Relaxed structures from a DFT study of one O2 molecule on free-standing monolayer 1H-MoS2 with one S vacancy in the upper face

They can include metastable forms, forms that only their symmetry keeps from distorting, and reference structures, such as a clean host or a free molecule. Many lattices were held, and may come from another functional. Learned potentials proposed many of the starting structures, and made any amorphous part.

A sheet (27 Mo, 2 O and 53 S atoms, net moment 2 μB), relaxed in r2SCAN+rVV10:
82
Lattice="14.2902 8.2505 0 -14.2902 8.2505 0 0 0 17" pbc="T T F"
S 0.008 0.016 5.611
S -1.595 2.747 5.672
S 1.609 2.748 5.673
S -4.758 2.767 5.723
S 4.772 2.767 5.725
S -9.52 5.516 5.712
S -6.344 5.517 5.731
S -3.171 5.511 5.727
S 0.007 5.515 5.715
S 3.185 5.51 5.729
S 6.356 5.516 5.732
S 9.533 5.515 5.712
S -11.116 8.288 5.671
S -7.935 8.27 5.726
S -4.757 8.265 5.737
S -1.582 8.264 5.732
S 1.596 8.264 5.733
S 4.769 8.264 5.737
S 7.948 8.269 5.725
S 11.131 8.287 5.67
S -6.345 11.014 5.731
S -3.163 11.015 5.726
S 0.007 11.012 5.723
S 3.176 11.015 5.725
S 6.357 11.015 5.73
S -1.558 13.762 5.671
S 1.572 13.763 5.67
Mo -1.528 0.901 7.188
Mo 1.542 0.901 7.189
Mo 0.007 3.643 7.238
Mo -11.141 6.451 7.235
Mo 11.154 6.451 7.235
Mo 0.007 14.744 7.187
Mo -6.344 3.681 7.287
Mo -3.159 3.663 7.274
Mo 3.172 3.664 7.276
Mo 6.357 3.681 7.289
Mo -7.942 6.436 7.282
Mo -4.755 6.427 7.293
Mo -1.579 6.421 7.284
Mo 1.594 6.421 7.285
Mo 4.768 6.427 7.294
Mo 7.955 6.435 7.281
Mo -9.541 9.183 7.274
Mo -6.35 9.182 7.292
Mo -3.165 9.186 7.292
Mo 0.007 9.183 7.289
Mo 3.179 9.186 7.292
Mo 6.363 9.183 7.291
Mo 9.554 9.182 7.272
Mo -4.748 11.938 7.281
Mo -1.57 11.95 7.272
Mo 1.583 11.95 7.272
Mo 4.761 11.938 7.281
S -1.532 2.68 8.793
S 1.545 2.68 8.795
S -4.744 2.756 8.839
S 4.757 2.757 8.841
S -9.559 5.536 8.82
S -6.353 5.516 8.846
S -3.158 5.494 8.843
S 0.007 5.471 8.823
S 3.172 5.494 8.846
S 6.366 5.517 8.847
S 9.572 5.536 8.819
S -11.205 8.263 8.793
S -7.956 8.266 8.843
S -1.578 8.258 8.847
S 1.592 8.258 8.847
S 7.969 8.267 8.841
S 11.218 8.264 8.792
S -6.339 11.022 8.846
S -3.155 11.036 8.841
S 0.007 11.032 8.839
S 3.169 11.036 8.841
S 6.352 11.022 8.844
S -1.533 13.851 8.792
S 1.546 13.85 8.792
S -4.757 8.265 8.851
S 4.771 8.266 8.851
O -0.155 0.096 10.783
O -13.5 7.856 11.389

A sheet (27 Mo, 2 O and 53 S atoms), relaxed in r2SCAN+rVV10:
82
Lattice="14.2902 8.2505 0 -14.2902 8.2505 0 0 0 17" pbc="T T F"
O -2.427 14.216 6.63
S -1.08 13.463 6.844
S 0.008 0.008 6.95
S -1.61 2.773 7.14
S 9.357 5.518 7.134
S 11.02 8.395 7.105
S -3.173 10.994 7.139
S 1.701 13.728 7.131
S -4.803 2.799 7.207
S 1.597 2.755 7.155
S 4.756 2.752 7.206
S -9.495 5.495 7.219
S -6.359 5.512 7.234
S -3.186 5.507 7.21
S -0.002 5.509 7.2
S 3.165 5.496 7.229
S 6.292 5.508 7.22
S -4.775 8.246 7.206
S -1.583 8.236 7.209
S 1.608 8.224 7.233
S -11.1 8.262 7.167
S -7.948 8.252 7.217
S 7.887 8.284 7.218
S 0.081 10.895 7.16
S -6.382 10.996 7.186
S 3.205 10.983 7.228
S 6.343 11.009 7.248
S 4.753 8.251 7.251
Mo 11.025 6.484 8.539
Mo 1.512 0.882 8.643
Mo 12.746 9.123 8.599
Mo 0.082 14.732 8.577
Mo -0.008 3.645 8.718
Mo -11.105 6.425 8.741
Mo -3.18 9.18 8.742
Mo 9.508 9.21 8.747
Mo -4.761 11.943 8.689
Mo -1.522 11.864 8.653
Mo 1.596 11.918 8.742
Mo 3.158 3.644 8.763
Mo -6.361 3.687 8.801
Mo -3.179 3.66 8.752
Mo 6.337 3.67 8.769
Mo -7.942 6.432 8.791
Mo -4.763 6.424 8.781
Mo -1.593 6.407 8.769
Mo 1.578 6.396 8.788
Mo 4.738 6.411 8.804
Mo 7.89 6.432 8.759
Mo 0.014 9.142 8.776
Mo -9.547 9.175 8.761
Mo -6.357 9.176 8.764
Mo 3.171 9.162 8.805
Mo 6.336 9.179 8.809
Mo 4.763 11.929 8.799
O -0.021 16.48 9.687
S -1.589 13.833 10.025
S -1.565 2.644 10.245
S 9.572 5.544 10.226
S 11.174 8.224 10.195
S 1.535 2.665 10.272
S 4.747 2.743 10.328
S -4.75 2.758 10.335
S -9.548 5.529 10.342
S -3.17 5.482 10.329
S -0.019 5.451 10.319
S 3.149 5.46 10.35
S 6.342 5.493 10.345
S -11.211 8.268 10.274
S -7.956 8.277 10.334
S -4.758 8.276 10.322
S -1.606 8.254 10.32
S 7.953 8.258 10.339
S -6.319 11.032 10.295
S 0.001 11.016 10.299
S 3.153 11.022 10.342
S -3.148 11.052 10.253
S 1.539 13.804 10.261
S -6.35 5.525 10.355
S 1.577 8.23 10.356
S 4.752 8.247 10.37
S 6.345 11.017 10.368

A sheet (27 Mo, 2 O and 53 S atoms, net moment 2 μB), relaxed in r2SCAN+rVV10:
82
Lattice="14.2902 8.2505 0 -14.2902 8.2505 0 0 0 17" pbc="T T F"
S 0.01 0.006 5.592
S -1.594 2.739 5.652
S 1.613 2.74 5.651
S -4.758 2.757 5.707
S 4.778 2.759 5.704
S -9.516 5.504 5.695
S -6.341 5.507 5.715
S -3.17 5.503 5.711
S 0.009 5.509 5.695
S 3.188 5.503 5.709
S 6.361 5.509 5.714
S 9.535 5.506 5.696
S -11.111 8.278 5.65
S -7.93 8.26 5.709
S -4.753 8.256 5.722
S -1.58 8.256 5.717
S 1.599 8.256 5.715
S 4.773 8.257 5.721
S 7.95 8.261 5.711
S 11.13 8.277 5.654
S -6.339 11.005 5.714
S -3.162 11.005 5.712
S 0.009 11.002 5.708
S 3.18 11.004 5.71
S 6.36 11.004 5.715
S -1.556 13.751 5.654
S 1.575 13.751 5.653
Mo -1.526 0.892 7.169
Mo 1.547 0.893 7.167
Mo 0.009 3.636 7.217
Mo -11.137 6.442 7.217
Mo 11.156 6.441 7.22
Mo 0.01 14.734 7.169
Mo -6.341 3.672 7.272
Mo -3.157 3.655 7.256
Mo 3.177 3.655 7.253
Mo 6.361 3.672 7.27
Mo -7.938 6.426 7.265
Mo -4.752 6.418 7.277
Mo -1.578 6.413 7.266
Mo 1.596 6.413 7.265
Mo 4.771 6.418 7.275
Mo 7.957 6.426 7.266
Mo -9.536 9.174 7.254
Mo -6.347 9.173 7.276
Mo -3.164 9.176 7.278
Mo 0.009 9.174 7.273
Mo 3.182 9.176 7.276
Mo 6.365 9.173 7.277
Mo 9.556 9.173 7.257
Mo -4.746 11.929 7.266
Mo -1.568 11.94 7.257
Mo 1.586 11.94 7.257
Mo 4.765 11.928 7.265
S -4.741 2.748 8.823
S -1.529 2.673 8.774
S 1.55 2.674 8.772
S 4.76 2.748 8.821
S -9.556 5.528 8.803
S -6.351 5.507 8.83
S -3.156 5.484 8.826
S 0.01 5.462 8.803
S 3.175 5.484 8.824
S 6.368 5.507 8.829
S 9.573 5.527 8.805
S -1.576 8.248 8.831
S 1.594 8.248 8.83
S -11.2 8.256 8.772
S -7.953 8.258 8.824
S -4.755 8.256 8.836
S 4.773 8.255 8.835
S 7.972 8.257 8.827
S 11.221 8.255 8.776
S -6.337 11.013 8.829
S -3.154 11.026 8.827
S 0.01 11.022 8.824
S 3.172 11.026 8.826
S 6.355 11.012 8.83
S -1.53 13.841 8.776
S 1.551 13.841 8.775
O 0.13 0.116 10.706
O -0.69 16.037 11.408

A sheet (27 Mo, 2 O and 53 S atoms, net moment 2 μB), relaxed in r2SCAN+rVV10:
82
Lattice="14.2902 8.2505 0 -14.2902 8.2505 0 0 0 17" pbc="T T F"
S 0.012 0.005 5.647
S -1.591 2.737 5.71
S 1.614 2.738 5.71
S -11.111 8.277 5.709
S 11.133 8.277 5.708
S -1.554 13.751 5.709
S 1.576 13.752 5.71
S -4.755 2.757 5.763
S 4.777 2.757 5.762
S -9.516 5.505 5.752
S -6.34 5.506 5.772
S -3.168 5.5 5.767
S 0.011 5.506 5.753
S 3.189 5.502 5.767
S 6.361 5.507 5.77
S -7.93 8.259 5.766
S -4.752 8.254 5.778
S -1.579 8.254 5.773
S 1.599 8.255 5.773
S 4.773 8.256 5.778
S 7.951 8.26 5.766
S -6.339 11.004 5.77
S -3.16 11.005 5.767
S 0.011 11.002 5.764
S 3.18 11.005 5.767
S 6.36 11.005 5.772
S -4.753 13.755 5.752
Mo -1.524 0.89 7.224
Mo 1.546 0.891 7.226
Mo 0.011 14.734 7.225
Mo 0.011 3.633 7.275
Mo -6.34 3.671 7.329
Mo -3.154 3.652 7.313
Mo 3.177 3.654 7.312
Mo 6.361 3.671 7.327
Mo -11.137 6.441 7.274
Mo -7.938 6.426 7.322
Mo -4.751 6.416 7.334
Mo -1.576 6.411 7.323
Mo 1.597 6.411 7.323
Mo 4.772 6.418 7.332
Mo 7.959 6.426 7.321
Mo 11.158 6.441 7.274
Mo -9.536 9.173 7.312
Mo -6.345 9.172 7.332
Mo -3.162 9.176 7.334
Mo 0.01 9.173 7.33
Mo 3.183 9.176 7.334
Mo 6.367 9.173 7.333
Mo 9.558 9.172 7.311
Mo -4.744 11.928 7.322
Mo -1.566 11.94 7.312
Mo 1.587 11.941 7.313
Mo 4.765 11.929 7.322
S -1.526 2.669 8.832
S 1.55 2.671 8.831
S -11.2 8.255 8.83
S 11.223 8.255 8.829
S -1.529 13.841 8.83
S 1.55 13.843 8.831
S -4.739 2.746 8.879
S -9.556 5.528 8.86
S -6.35 5.506 8.887
S -3.154 5.482 8.883
S 0.011 5.46 8.861
S 3.176 5.483 8.883
S 6.371 5.506 8.885
S 9.576 5.527 8.86
S -1.574 8.247 8.888
S 1.595 8.247 8.888
S -7.952 8.257 8.882
S -4.753 8.255 8.892
S 4.774 8.255 8.892
S 7.974 8.256 8.882
S -9.529 10.998 8.878
S -6.335 11.012 8.885
S -3.152 11.026 8.882
S 0.01 11.022 8.88
S 3.172 11.026 8.883
S 6.356 11.012 8.886
O -14.118 8.348 10.848
O 13.455 7.868 11.353
